Relaxed structures from a DFT study of these cases:
- an O vacancy with added H near the interface of La-doped HfO2/SiO2 on Si(001)
- an O vacancy near the interface of La-doped HfO2/SiO2 on Si(001)

They can include metastable forms and reference structures, such as a clean host or a free molecule. Learned potentials proposed many of the starting structures, and made any amorphous part.

A periodic cell (H5Hf29La4O128Si122, charge +1), relaxed in r2SCAN:
288
Lattice="10.8885 0 0 0 10.8885 0 -0.2157 0.2866 38.3443" pbc="T T T"
Si 7.371 1.503 0.133
Si 6.434 6.602 0.321
Si 3.574 9.481 0.308
Si 1.663 7.02 0.45
Si 9.267 3.973 0.461
Si 4.312 4.351 0.521
Si 9.985 10.049 0.498
Si 0.717 0.97 0.615
Si 5.546 2.625 1.492
Si 5.334 8.324 1.523
Si 0.006 8.21 1.647
Si 8.025 5.512 1.695
Si 2.518 0.04 1.788
Si 8.266 0.09 1.78
Si 10.771 2.788 1.817
Si 2.787 5.53 1.851
Si 4.053 1.423 2.939
Si 6.738 4.06 3.032
Si 9.453 6.882 2.982
Si 6.744 9.602 2.953
Si 1.326 4.153 3.077
Si 4.092 6.986 3.106
Si 9.45 1.487 3.237
Si 1.264 9.534 3.17
Si 5.376 0.061 4.346
Si 2.707 2.772 4.38
Si 5.408 5.503 4.384
Si 10.811 5.527 4.383
Si 8.093 8.237 4.353
Si 10.819 0.057 4.494
Si 8.058 2.819 4.519
Si 2.674 8.233 4.496
Si 1.341 1.423 5.788
Si 6.69 1.41 5.792
Si 4.02 4.163 5.751
Si 9.471 4.186 5.795
Si 1.28 6.856 5.791
Si 6.775 6.856 5.754
Si 4.045 9.619 5.786
Si 9.426 9.578 5.778
Si 5.348 2.798 7.138
Si 10.832 2.797 7.121
Si 2.647 5.49 7.129
Si 5.395 8.221 7.113
Si 10.809 8.236 7.135
Si 8.077 10.938 7.129
Si 2.684 0.067 7.163
Si 8.119 5.53 7.163
Si 4.006 1.447 8.525
Si 9.447 1.423 8.47
Si 1.292 4.144 8.498
Si 6.733 4.148 8.494
Si 4.017 6.864 8.474
Si 9.469 6.893 8.519
Si 1.296 9.588 8.504
Si 6.734 9.585 8.497
Si 5.392 0.083 9.848
Si 10.83 0.098 9.841
Si 8.063 2.751 9.849
Si -0.052 5.522 9.849
Si 2.618 2.781 9.874
Si 5.367 5.51 9.853
Si 2.656 8.204 9.858
Si 8.092 8.242 9.864
Si 9.46 4.123 11.135
Si 3.993 4.134 11.201
Si 6.733 6.872 11.217
Si 4.029 9.606 11.17
Si 9.45 9.644 11.178
Si 1.27 1.442 11.271
Si 6.696 1.427 11.287
Si 1.312 6.837 11.256
Si 8.093 5.425 12.49
Si 5.378 8.277 12.55
Si 10.813 8.283 12.499
Si 5.253 2.778 12.639
Si 10.759 2.839 12.599
Si 2.663 5.419 12.631
Si 2.698 10.948 12.558
Si 8.122 10.97 12.609
Si 9.473 6.828 13.747
Si 6.688 4.144 13.903
Si 4.039 6.875 13.875
Si 1.296 9.63 13.874
Si 9.415 1.501 14.004
Si 6.752 9.61 13.958
Si 3.891 1.416 14.104
Si 1.278 4.06 14.07
Si 0.301 0.461 15.103
Si 0.206 5.85 15.133
Si 7.919 7.905 15.089
Si 2.468 8.039 15.142
Si 5.622 5.777 15.204
Si 5.602 0.297 15.295
Si 7.754 2.611 15.321
Si 1.964 2.174 15.424
O 1.331 6.951 15.599
O 6.786 6.865 15.672
O 6.683 1.441 15.778
H 5.021 5.205 16.437
O 8.855 8.363 16.362
H 10.791 10.859 16.441
O 3.165 8.561 16.536
O 10.412 5.445 16.561
O 8.197 3.413 16.684
O 5.025 10.479 16.664
O 1.995 2.356 17.105
Si 3.769 9.783 17.385
O 2.604 10.826 17.707
Si 8.869 8.316 17.955
Si 10.467 5.632 18.139
Si 8.098 3.968 18.191
Si 1.878 1.25 18.312
O 7.198 5.313 18.355
O 7.39 7.987 18.515
O 9.395 9.743 18.45
O 9.838 7.108 18.581
O 0.337 0.824 18.659
O 9.574 4.416 18.724
O 1.063 5.594 18.774
O 4.281 9.201 18.827
O 7.455 2.811 19.1
O 5.144 6.707 19.071
Si 6.767 6.633 19.183
Si 10.252 10.687 19.446
O 2.557 1.683 19.722
Si 4.224 7.845 19.744
O 5.647 0.996 19.877
O 2.747 7.227 20.011
O 3.147 4.656 20.141
Si 1.996 5.784 20.074
Si 6.492 2.295 20.275
O 0.243 9.574 20.293
O 9.291 0.583 20.447
O 5.533 3.59 20.683
O 7.223 6.669 20.739
O 2.787 9.901 20.901
O 5.025 8.445 21.044
Hf 4.682 10.578 21.019
O 0.548 3.108 21.259
Si 4.205 4.303 21.314
O 1.007 5.686 21.388
La 9.867 7.41 21.445
Si 1.33 9.797 21.516
Hf 2.088 1.958 21.642
O 7.372 2.103 21.631
O 9.439 4.997 21.613
O 8.4 9.166 21.651
Si 0.013 4.431 21.97
Hf 8.264 0.28 22.1
O 4.825 5.586 22.082
O 0.998 0.335 22.261
O 3.882 0.916 22.326
Hf 6.709 8.287 22.313
O 6.243 10.389 22.326
O 3.413 3.402 22.393
La 7.257 4.593 22.468
O 1.001 8.585 22.488
O 7.724 6.785 23.163
O 9.517 0.563 23.548
O 0.035 4.182 23.559
O 10.142 7.371 23.737
O 2.553 6.842 23.796
O 5.226 8.126 23.849
Hf 4.407 6.372 23.934
O 1.937 1.97 23.964
O 5.77 2.514 24.077
Hf 3.97 1.733 24.176
O 7.507 9.105 24.338
Hf 0.386 0.802 24.446
O 6.088 5.117 24.462
Hf 1.028 7.911 24.484
Hf 8.57 7.452 24.948
O 1.298 9.972 24.996
O 4.127 10.801 25.056
Hf 5.83 9.692 25.296
Hf 10.672 4.308 25.499
O 0.698 6.077 25.506
O 8.925 5.45 25.569
O 10.391 2.168 25.71
Hf 5.982 3.617 25.769
O 4.122 5.908 25.902
O 4.188 2.646 26.192
O 9.833 8.447 26.191
O 2.153 7.967 26.35
O 7.69 2.894 26.372
O 4.756 8.636 26.603
Hf 2.769 9.859 26.579
O 6.688 10.84 26.671
O 1.476 4.04 26.818
Hf 2.26 5.976 26.77
O 7.365 7.379 26.801
O 1.827 0.803 26.994
O 6.295 5.004 27.342
Hf 9.167 1.974 27.408
Hf 5.361 6.819 27.378
O 9.828 4.106 27.54
Hf 8.263 5.49 27.551
O 9.723 10.917 27.686
Hf 3.292 1.871 27.855
O 4.142 10.873 27.94
Hf 9.06 8.803 27.98
O 3.775 5.818 28.366
O 1.085 6.135 28.437
O 1.834 9.54 28.485
Hf 6.217 0.329 28.554
O 9.241 6.843 28.653
O -0.089 2.164 28.763
Hf 0.58 4.087 28.758
H 3.177 4.292 28.849
O 7.668 1.786 28.949
Hf 0.46 11.079 29.015
O 5.092 2.108 29.088
O 2.639 3.499 29.125
O 7.481 9.604 29.055
O 5.799 7.204 29.311
O 8.027 4.689 29.445
O 10.446 9.175 29.422
O 2.382 0.977 29.636
Hf 1.215 7.732 29.737
O 3.291 7.997 29.836
Hf 3.293 10.023 30.039
Hf 6.753 3.287 30.161
O 5.3 10.21 30.162
Hf 4.203 6.189 30.323
O 5.138 4.411 30.544
O -0.023 4.649 30.639
Hf 6.516 8.627 30.654
O 2.227 5.789 30.853
Hf 9.113 5.895 30.856
O 8.156 7.625 30.902
O -0.148 7.166 31.022
O 0.009 0.523 31.054
O 1.57 9.201 31.242
La 3.677 2.291 31.258
O 6.164 1.987 31.677
O 1.243 2.905 31.681
O 7.917 4.218 31.843
Si 1.401 4.67 31.798
O 5.18 7.443 31.787
La 9.832 9.024 31.945
O 3.405 10.855 31.92
Si 0.126 1.758 32.103
O 9.503 2.282 32.238
O 7.283 9.588 32.455
O 3.01 4.282 32.551
O 9.286 6.471 32.917
Si 8.569 3.328 33.045
O 0.726 5.233 33.14
Hf 2.341 9.652 33.13
Si 6.101 1.945 33.308
Si 4.701 7.42 33.361
O 3.163 7.887 33.401
O 0.605 1.288 33.604
O 4.889 3.022 33.635
O 4.877 5.838 33.746
O 5.813 0.443 33.824
Si 4.037 4.439 33.804
O 7.471 2.514 33.911
Si 10.201 5.568 33.87
O 0.338 9.707 33.867
Si 6.538 9.851 33.889
O 9.437 4.151 34.103
O 5.57 8.552 34.132
O 3.121 10.636 34.652
Si 0.092 11.093 34.743
O 9.473 0.565 35.205
O 3.303 4.456 35.206
O 7.484 9.885 35.205
O 10.531 6.173 35.317
Si 2.662 0.415 36.029
O 2.797 2.03 35.99
O 1.037 11.027 36.049
Si 8.315 10.845 36.22
Si 2.531 3.583 36.32
O 0.985 4.068 36.302
Si 0.126 5.409 36.662
O 7.304 0.992 36.994
O 9.131 9.995 37.334
O 3.496 10.661 37.266
H 6.853 7.411 37.426
O 9.723 4.984 37.511
O 0.997 6.489 37.463
H 0.872 1.801 37.643
O 3.172 3.929 37.735
O 8.047 3.123 38.188
O 5.104 5.752 38.19
O 2.431 8.486 38.221

A periodic cell (H5Hf29La4O128Si122, charge +1), relaxed in r2SCAN:
288
Lattice="10.8885 0 0 0 10.8885 0 -0.2157 0.2866 38.3443" pbc="T T T"
Si 7.363 1.501 0.125
Si 6.436 6.617 0.323
Si 3.57 9.484 0.309
Si 1.651 7.029 0.44
Si 9.252 3.98 0.45
Si 4.308 4.365 0.498
Si 9.971 10.046 0.504
Si 0.702 0.971 0.611
Si 5.532 2.63 1.475
Si 5.327 8.33 1.526
Si 8.017 5.515 1.696
Si 0 8.213 1.651
Si 2.507 0.044 1.783
Si 8.255 0.095 1.78
Si 10.76 2.795 1.807
Si 2.778 5.534 1.836
Si 4.043 1.428 2.93
Si 6.723 4.063 3.024
Si 9.446 6.884 2.982
Si 6.735 9.608 2.954
Si 1.318 4.157 3.068
Si 4.081 6.987 3.099
Si 9.441 1.495 3.232
Si 1.257 9.54 3.17
Si 5.367 0.068 4.342
Si 2.699 2.777 4.373
Si 5.397 5.506 4.379
Si 10.806 5.53 4.38
Si 8.086 8.24 4.351
Si 10.81 0.064 4.49
Si 8.046 2.825 4.513
Si 2.667 8.236 4.493
Si 4.011 4.167 5.747
Si 6.767 6.859 5.749
Si 1.334 1.428 5.784
Si 6.683 1.415 5.789
Si 9.463 4.189 5.79
Si 1.274 6.859 5.788
Si 4.038 9.624 5.782
Si 9.42 9.583 5.775
Si 8.07 0.054 7.126
Si 5.341 2.803 7.135
Si 10.824 2.801 7.117
Si 2.641 5.494 7.126
Si 5.389 8.226 7.109
Si 10.803 8.241 7.132
Si 2.677 0.072 7.159
Si 8.113 5.534 7.158
Si 9.442 1.426 8.466
Si 4 1.45 8.521
Si 1.286 4.147 8.495
Si 6.728 4.152 8.491
Si 4.011 6.868 8.471
Si 9.464 6.897 8.515
Si 1.291 9.591 8.501
Si 6.728 9.589 8.494
Si 5.388 0.087 9.846
Si 10.825 0.101 9.839
Si 8.059 2.754 9.846
Si 5.363 5.515 9.85
Si 10.832 5.526 9.846
Si 2.613 2.785 9.87
Si 2.652 8.207 9.855
Si 8.087 8.246 9.86
Si 9.456 4.126 11.133
Si 3.99 4.138 11.197
Si 6.73 6.876 11.214
Si 4.026 9.609 11.168
Si 9.445 9.646 11.176
Si 1.266 1.446 11.266
Si 6.692 1.43 11.285
Si 1.309 6.84 11.253
Si 8.09 5.428 12.488
Si 5.377 8.28 12.549
Si 10.809 8.285 12.497
Si 5.252 2.783 12.636
Si 10.757 2.842 12.596
Si 2.661 5.423 12.628
Si 2.694 10.952 12.553
Si 8.119 10.973 12.607
Si 9.471 6.828 13.748
Si 6.686 4.149 13.903
Si 4.038 6.877 13.873
Si 1.292 9.633 13.869
Si 9.414 1.504 14.001
Si 6.751 9.613 13.961
Si 3.89 1.42 14.097
Si 1.278 4.061 14.068
Si 0.3 0.464 15.102
Si 0.208 5.852 15.131
Si 7.919 7.905 15.091
Si 2.466 8.044 15.136
Si 5.622 5.781 15.205
Si 5.599 0.304 15.291
Si 7.755 2.615 15.318
Si 1.965 2.173 15.421
O 1.33 6.956 15.596
O 6.786 6.867 15.678
O 6.682 1.447 15.778
H 5.022 5.209 16.439
O 8.861 8.358 16.363
H 10.793 10.863 16.442
O 3.162 8.571 16.528
O 10.424 5.443 16.565
O 8.205 3.413 16.684
O 5.016 10.496 16.661
O 2 2.349 17.104
Si 3.77 9.784 17.385
O 2.602 10.817 17.732
Si 8.887 8.311 17.955
Si 10.488 5.628 18.143
Si 8.122 3.959 18.194
Si 1.879 1.252 18.317
O 7.224 5.303 18.378
O 9.405 9.742 18.448
O 7.414 7.98 18.53
O 9.861 7.107 18.583
O 0.333 0.836 18.668
O 9.598 4.407 18.726
O 1.085 5.591 18.777
O 4.31 9.186 18.808
O 7.484 2.798 19.104
O 5.177 6.695 19.09
Si 6.798 6.628 19.2
Si 10.25 10.692 19.447
O 2.555 1.694 19.726
Si 4.255 7.845 19.739
O 5.693 0.96 19.9
O 2.78 7.224 20
Si 2.022 5.787 20.074
O 3.155 4.643 20.16
Si 6.512 2.283 20.273
O 0.252 9.575 20.284
O 9.279 0.566 20.456
O 5.54 3.569 20.657
O 7.264 6.667 20.758
O 2.81 9.9 20.864
O 5.057 8.453 21.038
Hf 4.693 10.574 21.047
O 0.558 3.146 21.24
Si 4.234 4.299 21.316
O 1.037 5.716 21.39
La 9.923 7.461 21.439
Si 1.357 9.809 21.491
Hf 2.08 1.982 21.642
O 7.38 2.116 21.642
O 9.481 5.056 21.613
O 8.388 9.163 21.681
Si 0.047 4.466 21.977
O 4.884 5.587 22.045
Hf 8.247 0.282 22.114
O 1.005 0.34 22.226
O 3.861 0.919 22.32
Hf 6.709 8.27 22.345
O 3.463 3.4 22.419
La 7.311 4.625 22.391
O 6.22 10.381 22.419
O 1.056 8.581 22.455
O 7.629 6.742 23.25
O 9.502 0.569 23.543
O 0.074 4.195 23.556
O 2.599 6.786 23.702
O 10.158 7.431 23.744
O 5.202 8.144 23.84
O 1.888 1.971 23.947
Hf 4.444 6.356 23.915
Hf 3.907 1.698 24.192
O 5.866 2.095 24.212
O 6.003 4.845 24.416
Hf 1.11 7.883 24.444
O 7.511 9.086 24.377
Hf 0.355 0.795 24.467
Hf 8.595 7.43 24.982
O 1.225 9.954 25.003
O 3.984 10.777 25.015
Hf 5.828 9.839 25.175
Hf -0.131 4.303 25.518
O 9.01 5.421 25.531
O 0.759 6.095 25.487
O 10.366 2.157 25.723
Hf 6.028 3.378 25.699
O 4.185 6.046 25.877
O 4.15 2.664 26.147
O 2.244 7.988 26.277
O 9.728 8.443 26.288
O 6.597 11.06 26.545
O 7.78 3.141 26.577
O 4.88 8.785 26.592
Hf 2.737 9.912 26.596
O 7.28 7.064 26.675
O 1.581 4.04 26.793
Hf 2.322 5.987 26.785
O 1.795 0.836 26.987
Hf 5.353 6.982 27.338
O 6.075 4.871 27.448
Hf 9.248 1.991 27.496
O 9.956 4.124 27.535
Hf 8.243 5.31 27.483
O 9.74 10.92 27.755
Hf 3.221 1.98 27.875
O 4.092 10.902 27.953
Hf 9.098 8.752 28.108
H 5.549 4.552 28.201
O 3.795 5.97 28.314
O 1.097 6.185 28.4
Hf 6.173 0.325 28.476
O 1.825 9.51 28.495
O 9.175 6.725 28.613
O -0.083 2.175 28.821
Hf 0.729 4.104 28.802
O 7.395 9.527 28.888
O 7.671 1.706 28.961
O 5.107 2.12 29.023
Hf 0.465 11.076 29.089
O 2.564 3.403 29.175
O 5.827 7.182 29.295
O 8.038 4.576 29.395
O 10.457 9.167 29.503
O 2.367 0.933 29.649
Hf 1.268 7.717 29.777
O 3.341 8.014 29.9
Hf 3.325 10.032 30.032
O 5.334 10.215 30.142
Hf 6.798 3.194 30.183
Hf 4.191 6.142 30.27
O 5.211 4.403 30.4
Hf 6.506 8.604 30.628
O -0.026 4.634 30.651
O 2.188 5.82 30.805
Hf 9.109 5.882 30.769
O 8.194 7.665 30.817
O -0.155 7.127 30.983
O 0.021 0.531 31.113
La 3.637 2.329 31.191
O 1.565 9.195 31.269
O 6.127 1.971 31.691
O 1.24 2.928 31.776
O 7.919 4.217 31.82
Si 1.387 4.696 31.79
O 5.226 7.375 31.769
O 3.429 10.86 31.911
La 9.85 8.956 32.011
Si 0.12 1.769 32.158
O 9.486 2.273 32.269
O 7.291 9.571 32.441
O 3.059 4.369 32.467
O 9.282 6.495 32.879
Si 8.552 3.342 33.045
O 0.739 5.281 33.138
Hf 2.371 9.66 33.126
Si 6.069 1.945 33.321
Si 4.727 7.401 33.338
O 3.193 7.887 33.363
O 4.849 3.015 33.637
O 0.596 1.298 33.657
O 5.828 0.436 33.837
Si 4.024 4.45 33.781
Si 10.194 5.595 33.843
O 4.893 5.831 33.781
O 7.434 2.553 33.907
O 0.367 9.702 33.89
Si 6.55 9.841 33.876
O 9.431 4.179 34.082
O 5.584 8.541 34.111
O 3.129 10.65 34.661
Si 0.103 11.078 34.772
O 3.209 4.451 35.136
O 9.48 0.544 35.229
O 7.494 9.866 35.197
O 10.509 6.19 35.301
Si 2.665 0.418 36.041
O 2.775 2.036 36.009
O 1.046 11.006 36.08
Si 8.309 10.825 36.225
Si 2.497 3.595 36.3
O 0.948 4.076 36.318
Si 0.096 5.427 36.651
O 7.298 0.98 36.992
O 9.111 9.974 37.348
O 3.511 10.67 37.274
H 6.859 7.431 37.433
O 9.69 5.008 37.501
O 0.967 6.508 37.453
H 0.85 1.806 37.639
O 3.182 3.977 37.685
O 8.037 3.122 38.179
O 5.109 5.768 38.186
O 2.425 8.492 38.215

A periodic cell (H5Hf29La4O128Si122, net moment 1 μB), relaxed in r2SCAN:
288
Lattice="10.8885 0 0 0 10.8885 0 -0.2157 0.2866 38.3443" pbc="T T T"
Si 7.342 1.506 0.146
Si 6.423 6.609 0.323
Si 3.555 9.487 0.287
Si 9.244 3.978 0.466
Si 4.291 4.358 0.507
Si 1.641 7.022 0.454
Si 9.943 10.044 0.498
Si 0.682 0.967 0.604
Si 5.522 2.633 1.491
Si 5.316 8.333 1.517
Si 10.874 8.215 1.65
Si 8.006 5.515 1.704
Si 2.496 0.045 1.771
Si 8.245 0.098 1.795
Si 10.752 2.788 1.816
Si 2.771 5.532 1.851
Si 4.032 1.422 2.933
Si 6.718 4.062 3.035
Si 9.439 6.883 2.986
Si 6.726 9.603 2.957
Si 1.312 4.151 3.075
Si 4.08 6.989 3.102
Si 9.438 1.491 3.244
Si 1.252 9.539 3.164
Si 5.36 0.063 4.345
Si 2.694 2.772 4.38
Si 5.395 5.507 4.385
Si 10.801 5.526 4.384
Si 8.081 8.238 4.356
Si 10.811 0.06 4.495
Si 8.044 2.823 4.521
Si 2.662 8.236 4.491
Si 1.333 1.423 5.791
Si 6.679 1.41 5.792
Si 4.01 4.163 5.751
Si 9.462 4.186 5.797
Si 1.273 6.857 5.789
Si 6.766 6.856 5.757
Si 4.034 9.619 5.786
Si 9.419 9.579 5.779
Si 5.342 2.8 7.139
Si 10.825 2.797 7.123
Si 2.641 5.492 7.129
Si 5.388 8.223 7.114
Si 10.804 8.237 7.135
Si 8.071 10.939 7.13
Si 2.678 0.067 7.165
Si 8.113 5.531 7.165
Si 4.003 1.445 8.526
Si 9.444 1.421 8.472
Si 1.289 4.144 8.499
Si 6.731 4.146 8.496
Si 4.014 6.862 8.476
Si 9.468 6.892 8.52
Si 1.294 9.585 8.505
Si 6.731 9.585 8.498
Si 10.83 0.095 9.843
Si 5.393 0.084 9.851
Si 2.619 2.781 9.874
Si 8.063 2.751 9.853
Si -0.053 5.521 9.852
Si 5.369 5.51 9.855
Si 2.656 8.202 9.861
Si 8.092 8.242 9.864
Si 9.462 4.122 11.141
Si 3.998 4.129 11.203
Si 6.739 6.869 11.218
Si 4.034 9.603 11.171
Si 9.453 9.639 11.181
Si 1.273 1.441 11.269
Si 6.699 1.425 11.291
Si 1.315 6.833 11.259
Si 8.098 5.424 12.498
Si 10.815 8.276 12.504
Si 5.261 2.777 12.646
Si 10.766 2.837 12.601
Si 2.67 5.415 12.63
Si 5.39 8.277 12.551
Si 2.704 10.948 12.555
Si 8.13 10.97 12.611
Si 9.483 6.819 13.761
Si 6.696 4.143 13.914
Si 4.051 6.87 13.868
Si 1.301 9.629 13.867
Si 9.424 1.5 14.007
Si 6.768 9.605 13.962
Si 3.902 1.408 14.105
Si 1.292 4.051 14.072
Si 0.308 0.455 15.105
Si 0.225 5.84 15.142
Si 7.938 7.905 15.108
Si 2.483 8.041 15.128
Si 5.631 5.78 15.212
Si 5.617 0.291 15.297
Si 7.77 2.612 15.334
Si 1.978 2.161 15.429
O 1.349 6.952 15.578
O 6.794 6.869 15.671
O 6.695 1.44 15.772
H 5.024 5.213 16.443
O 8.88 8.359 16.37
H 10.792 10.846 16.437
O 3.188 8.564 16.507
O 10.466 5.428 16.576
O 8.222 3.405 16.693
O 5.049 10.467 16.656
O 2.022 2.34 17.098
Si 3.797 9.764 17.388
O 2.636 10.813 17.697
Si 8.904 8.304 17.971
Si 8.14 3.955 18.212
Si 10.518 5.621 18.16
Si 1.909 1.234 18.319
O 7.239 5.297 18.361
O 7.423 7.964 18.509
O 9.425 9.734 18.462
O 0.363 0.806 18.632
O 9.882 7.096 18.574
O 9.622 4.398 18.722
O 1.112 5.582 18.797
O 4.324 9.153 18.796
O 7.516 2.79 19.115
O 5.187 6.682 19.09
Si 6.809 6.616 19.204
Si 10.306 10.665 19.458
O 2.586 1.672 19.715
Si 4.272 7.832 19.763
O 5.729 0.966 19.881
O 2.798 7.205 20.033
Si 2.049 5.76 20.106
O 3.212 4.643 20.159
Si 6.564 2.265 20.304
O 0.326 9.549 20.256
O 9.372 0.566 20.478
O 5.59 3.548 20.703
O 7.284 6.66 20.746
O 2.877 9.86 20.874
O 5.103 8.439 21.037
Hf 4.759 10.574 21.049
O 0.581 3.086 21.253
Si 4.269 4.275 21.334
O 1.053 5.651 21.409
La 9.927 7.39 21.488
Si 1.414 9.762 21.489
O 9.48 4.98 21.596
O 8.469 9.165 21.649
Hf 2.116 1.934 21.657
O 7.452 2.074 21.652
Si 0.04 4.398 21.981
O 4.915 5.545 22.099
O 1.077 0.29 22.229
Hf 8.364 0.262 22.151
O 3.937 0.926 22.299
Hf 6.784 8.279 22.324
O 3.45 3.393 22.406
O 1.085 8.532 22.438
O 6.313 10.388 22.359
La 7.321 4.564 22.535
O 7.826 6.793 23.156
O 9.633 0.552 23.583
O 0.022 4.141 23.567
O 2.639 6.805 23.712
O 10.217 7.412 23.766
O 5.295 8.12 23.838
O 1.972 1.964 23.926
Hf 4.485 6.362 23.936
O 5.802 2.618 24.045
Hf 4.021 1.766 24.167
O 7.571 9.12 24.33
O 6.196 5.177 24.495
Hf 1.148 7.871 24.452
Hf 0.479 0.81 24.56
Hf 8.639 7.479 24.972
O 1.352 9.919 24.954
O 4.173 10.806 24.986
Hf 5.867 9.727 25.258
Hf 10.714 4.296 25.528
O 0.792 6.04 25.464
O 8.993 5.482 25.574
O 10.379 2.171 25.74
Hf 5.967 3.677 25.796
O 4.175 5.859 25.881
O 4.214 2.598 26.118
O 9.855 8.465 26.244
O 2.247 7.943 26.309
O 7.677 2.97 26.403
O 4.809 8.682 26.579
Hf 2.775 9.897 26.565
O 6.673 10.901 26.639
O 1.873 0.885 26.742
O 1.535 3.992 26.827
Hf 2.31 5.949 26.794
O 7.425 7.416 26.819
Hf 9.148 1.988 27.432
O 6.321 5.059 27.358
Hf 5.4 6.882 27.363
O 9.864 4.1 27.529
Hf 8.301 5.471 27.545
O 9.681 10.92 27.72
Hf 3.184 2.031 27.823
H 4.107 4.085 27.922
O 4.068 10.918 27.937
Hf 9.013 8.81 27.994
O 3.788 5.986 28.319
O 1.071 6.144 28.413
O 1.732 9.569 28.421
Hf 6.142 0.357 28.52
O 9.229 6.829 28.695
O 10.722 2.153 28.809
Hf 0.647 4.069 28.814
O 7.603 1.794 28.94
O 7.414 9.621 29.028
O 5.03 2.126 29.074
Hf 0.36 11.077 29.135
O 2.464 3.39 29.22
O 5.779 7.244 29.305
O 8.035 4.658 29.433
O 10.355 9.182 29.482
O 2.272 0.937 29.575
Hf 1.156 7.744 29.71
O 3.222 8.035 29.826
Hf 3.25 10.054 29.968
Hf 6.703 3.304 30.139
O 5.254 10.235 30.144
Hf 4.132 6.197 30.277
O 5.108 4.452 30.511
Hf 6.466 8.651 30.634
O -0.054 4.658 30.669
Hf 9.078 5.913 30.819
O 2.165 5.84 30.851
O 8.101 7.637 30.909
O 10.708 7.167 31.023
O -0.068 0.546 31.154
La 3.582 2.349 31.163
O 1.496 9.251 31.203
O 6.11 2.027 31.663
O 1.184 2.929 31.775
O 7.86 4.279 31.845
Si 1.346 4.709 31.804
O 5.118 7.455 31.761
O 3.353 10.895 31.867
La 9.772 8.995 31.98
Si 0.058 1.801 32.177
O 9.438 2.335 32.286
O 2.968 4.343 32.523
O 7.24 9.618 32.459
O 9.257 6.547 32.932
Si 8.493 3.394 33.056
Hf 2.289 9.699 33.065
O 0.684 5.271 33.161
Si 6.034 1.987 33.287
Si 4.636 7.454 33.328
O 3.101 7.935 33.366
O 4.824 3.057 33.628
O 0.53 1.333 33.682
O 5.769 0.482 33.82
Si 3.98 4.474 33.781
O 4.809 5.882 33.762
O 7.39 2.576 33.914
Si 10.155 5.62 33.871
O 0.3 9.73 33.876
Si 6.477 9.883 33.874
O 9.356 4.223 34.12
O 5.501 8.588 34.109
O 3.067 10.668 34.622
Si 0.05 11.092 34.772
O 3.233 4.466 35.184
O 7.405 9.899 35.215
O 9.43 0.55 35.257
O 10.499 6.199 35.334
Si 2.624 0.414 36.011
O 2.75 2.032 36.018
O 1.003 11.01 36.079
Si 8.252 10.832 36.233
Si 2.493 3.592 36.308
O 0.943 4.07 36.33
Si 0.09 5.419 36.661
O 7.256 0.989 37.023
O 3.474 10.652 37.244
H 6.849 7.415 37.432
O 9.05 9.97 37.361
O 9.689 5.001 37.523
O 0.966 6.487 37.48
H 0.825 1.812 37.637
O 3.158 3.948 37.717
O 8.022 3.125 38.204
O 5.093 5.76 38.197
O 2.415 8.482 38.229
